Relaxed structures: Fm-3m GeTe(110) on P3121 B2O3(01-11)

3 cells of GeTe(110) on 2 of B2O3(01-11), with [1-10] along [2-1-10]; the film is strained by +2.9% and +1.0% in the plane and −1.4% along its normal. The learned potential PET-MAD placed the film on the substrate, for up to three pairs of terminations. DFT then relaxed up to 6 Å on each side of the interface, with the rest of the substrate held and the rest of the film rigid, and the same atoms of each slab alone.

The interface (60 B, 33 Ge, 90 O and 33 Te atoms), relaxed in r2SCAN+rVV10:
216
Lattice="4.3238 0 0 0 18.0125 0 0 0 53.76" pbc="T T F"
O 2.57 7.676 7.054
O 0.408 16.682 7.054
O 0.463 1.024 7.343
O 2.625 10.03 7.343
B 1.991 8.814 7.5
B 4.153 17.82 7.5
O 4.031 5.937 7.582
O 1.869 14.944 7.582
O 1.55 4.587 7.888
O 3.712 13.593 7.888
B 0.189 4.744 7.967
B 3.13 6.854 8.002
B 2.351 13.751 7.967
B 0.968 15.86 8.002
B 2.34 3.559 8.302
O 3.711 3.671 8.29
O 0.888 8.745 8.335
B 0.178 12.566 8.302
O 1.549 12.678 8.29
O 3.05 17.751 8.335
B 0.723 1.622 8.555
B 2.885 10.628 8.555
O 1.826 2.389 8.762
O 3.988 11.395 8.762
O 2.824 7.083 9.335
O 0.662 16.089 9.335
B 3.348 0.27 9.556
B 1.186 9.276 9.556
O 0.051 1.181 9.681
O 2.213 10.187 9.681
O 0.146 5.863 10.482
B 3.411 6.724 10.517
O 2.308 14.87 10.482
B 1.249 15.73 10.517
O 0.485 8.847 10.641
O 2.646 17.853 10.641
O 1.846 4.427 11.102
O 4.008 13.433 11.102
O 3.703 3.112 11.544
B 0.813 5.228 11.492
O 1.541 12.118 11.544
B 2.975 14.235 11.492
B 2.342 3.252 11.585
B 0.18 12.258 11.585
O 2.839 7.156 11.693
O 0.677 16.162 11.693
B 2.959 0.071 11.95
B 0.172 2.049 11.879
O 1.535 2.202 11.932
B 0.797 9.078 11.95
B 2.334 11.055 11.879
O 3.697 11.209 11.932
O 4 0.864 12.344
O 1.838 9.87 12.344
O 0.524 5.508 12.802
O 2.686 14.514 12.802
B 3.355 7.589 12.893
O 0.103 8.443 12.95
B 1.193 16.595 12.893
O 2.265 17.449 12.95
O 2.265 4.308 13.893
B 1.193 5.161 13.95
O 0.103 13.314 13.893
B 3.355 14.168 13.95
O 2.686 7.243 14.041
O 0.524 16.249 14.041
O 4 2.881 14.499
O 1.838 11.887 14.499
O 1.535 1.542 14.91
B 2.959 3.673 14.893
O 3.697 10.548 14.91
B 0.797 12.679 14.893
B 0.172 1.696 14.964
B 2.334 10.702 14.964
O 0.647 5.597 15.124
O 2.809 14.603 15.124
B 2.334 0.492 15.284
O 3.697 0.645 15.338
B 0.172 9.498 15.284
O 1.535 9.652 15.338
B 2.959 7.521 15.355
B 0.797 16.527 15.355
O 4 8.313 15.749
O 1.838 17.319 15.749
O 2.686 3.951 16.207
O 0.524 12.957 16.207
B 1.193 6.032 16.298
B 3.355 15.039 16.298
O 2.265 6.886 16.355
O 0.103 15.892 16.355
O 0.103 2.751 17.299
O 2.265 11.757 17.299
B 3.355 3.604 17.355
O 0.524 5.686 17.446
B 1.193 12.611 17.355
O 2.686 14.692 17.446
O 1.838 1.324 17.904
O 4 10.33 17.904
B 0.762 2.069 18.277
O 1.543 8.994 18.321
B 2.928 11.084 18.282
O 3.693 17.988 18.303
B 2.327 0.132 18.376
B 0.176 9.148 18.384
O 2.831 4.046 18.542
O 0.667 13.046 18.548
B 2.342 7.936 18.678
O 3.703 8.087 18.723
B 0.171 16.932 18.662
O 1.532 17.075 18.698
B 0.816 5.962 18.76
B 2.976 14.963 18.761
O 1.846 6.763 19.161
O 4.006 15.763 19.161
O 0.431 2.284 19.592
O 2.605 11.31 19.596
B 3.406 4.466 19.718
B 1.245 13.461 19.727
O 0.149 5.318 19.763
O 2.311 14.319 19.766
O 2.196 0.976 20.526
O 0.03 10.026 20.581
B 1.155 1.873 20.665
B 3.308 10.92 20.694
O 2.811 4.091 20.89
O 0.645 13.095 20.903
O 3.985 17.762 21.433
O 1.802 8.816 21.526
B 2.885 0.526 21.637
B 0.696 9.592 21.714
O 0.878 2.406 21.893
O 2.991 11.456 21.911
O 1.543 16.485 21.925
B 0.17 16.598 21.92
O 3.685 7.518 21.981
B 2.312 7.637 21.964
B 3.127 4.313 22.216
B 0.934 13.33 22.236
B 0.164 6.435 22.284
B 2.343 15.416 22.278
O 3.709 15.573 22.35
O 1.527 6.597 22.354
B 1.992 2.338 22.708
O 4.012 5.233 22.652
O 1.849 14.228 22.674
O 2.649 1.13 22.845
B 4.071 11.394 22.775
O 0.411 10.187 22.913
O 2.585 3.472 23.153
O 0.335 12.552 23.196
Te 2.398 11.16 25.806
Te 2.32 17.158 25.826
Te 2.296 5.182 25.915
Ge 2.379 13.844 26.002
Ge 2.305 1.825 26.082
Ge 2.316 7.84 26.067
Ge 0.144 5.013 27.736
Ge 0.16 11.006 27.663
Ge 0.18 16.983 27.679
Te 0.209 14.131 27.823
Te 0.145 2.137 27.87
Te 0.158 8.149 27.858
Te 2.321 5.206 30.045
Te 2.379 11.202 30.018
Te 2.322 17.201 30.023
Ge 2.333 1.901 30.132
Ge 2.326 7.921 30.128
Ge 2.348 13.915 30.119
Te 0.174 2.172 32.067
Ge 0.174 5.174 32.067
Te 0.174 8.176 32.067
Ge 0.174 11.178 32.067
Te 0.174 14.18 32.067
Ge 0.174 17.183 32.067
Ge 2.336 2.172 34.139
Te 2.336 5.174 34.139
Ge 2.336 8.176 34.139
Te 2.336 11.178 34.139
Ge 2.336 14.18 34.139
Te 2.336 17.183 34.139
Te 0.174 2.172 36.21
Ge 0.174 5.174 36.21
Te 0.174 8.176 36.21
Ge 0.174 11.178 36.21
Te 0.174 14.18 36.21
Ge 0.174 17.183 36.21
Ge 2.336 2.172 38.282
Te 2.336 5.174 38.282
Ge 2.336 8.176 38.282
Te 2.336 11.178 38.282
Ge 2.336 14.18 38.282
Te 2.336 17.183 38.282
Te 0.174 2.172 40.353
Ge 0.174 5.174 40.353
Te 0.174 8.176 40.353
Ge 0.174 11.178 40.353
Te 0.174 14.18 40.353
Ge 0.174 17.183 40.353
Ge 2.338 2.399 42.285
Ge 2.338 8.403 42.285
Ge 2.338 14.407 42.285
Te 2.336 5.107 42.359
Te 2.336 11.111 42.359
Te 2.336 17.115 42.359
Te 0.176 2.101 44.599
Te 0.176 8.105 44.599
Te 0.176 14.11 44.599
Ge 0.178 5.269 44.82
Ge 0.178 11.273 44.82
Ge 0.178 17.277 44.82
Ge 2.339 2.367 46.393
Ge 2.339 8.371 46.393
Ge 2.339 14.376 46.393
Te 2.338 5.078 46.666
Te 2.338 11.083 46.666
Te 2.338 17.087 46.666

The strained slab of Fm-3m GeTe(110) alone (33 Ge and 33 Te atoms), relaxed in r2SCAN+rVV10:
66
Lattice="4.3238 0 0 0 18.0125 0 0 0 34.56" pbc="T T F"
Te 2.327 5.04 6.892
Te 2.327 11.044 6.892
Te 2.327 17.048 6.891
Ge 2.328 2.358 7.131
Ge 2.328 8.363 7.131
Ge 2.329 14.367 7.129
Ge 0.166 5.21 8.74
Ge 0.167 11.215 8.74
Ge 0.167 17.219 8.739
Te 0.166 2.07 8.932
Te 0.166 8.074 8.932
Te 0.167 14.079 8.931
Te 2.326 5.065 11.094
Te 2.325 11.069 11.094
Te 2.325 17.073 11.094
Ge 2.325 2.359 11.205
Ge 2.325 8.363 11.205
Ge 2.323 14.368 11.205
Te 0.163 2.123 13.138
Ge 0.163 5.125 13.138
Te 0.163 8.127 13.138
Ge 0.163 11.129 13.138
Te 0.163 14.131 13.138
Ge 0.163 17.133 13.138
Ge 2.325 2.123 15.21
Te 2.325 5.125 15.21
Ge 2.325 8.127 15.21
Te 2.325 11.129 15.21
Ge 2.325 14.131 15.21
Te 2.325 17.133 15.21
Te 0.163 2.123 17.281
Ge 0.163 5.125 17.281
Te 0.163 8.127 17.281
Ge 0.163 11.129 17.281
Te 0.163 14.131 17.281
Ge 0.163 17.133 17.281
Ge 2.325 2.123 19.353
Te 2.325 5.125 19.353
Ge 2.325 8.127 19.353
Te 2.325 11.129 19.353
Ge 2.325 14.131 19.353
Te 2.325 17.133 19.353
Te 0.163 2.123 21.424
Ge 0.163 5.125 21.424
Te 0.163 8.127 21.424
Ge 0.163 11.129 21.424
Te 0.163 14.131 21.424
Ge 0.163 17.133 21.424
Ge 2.327 2.349 23.356
Te 2.325 5.058 23.43
Ge 2.327 8.354 23.356
Te 2.325 11.062 23.43
Ge 2.327 14.358 23.356
Te 2.325 17.066 23.43
Te 0.166 2.052 25.67
Te 0.166 8.056 25.67
Te 0.166 14.06 25.67
Ge 0.168 5.219 25.891
Ge 0.168 11.223 25.891
Ge 0.168 17.228 25.891
Ge 2.328 2.318 27.464
Ge 2.328 8.322 27.464
Ge 2.328 14.326 27.464
Te 2.327 5.029 27.737
Te 2.327 11.033 27.737
Te 2.327 17.037 27.737
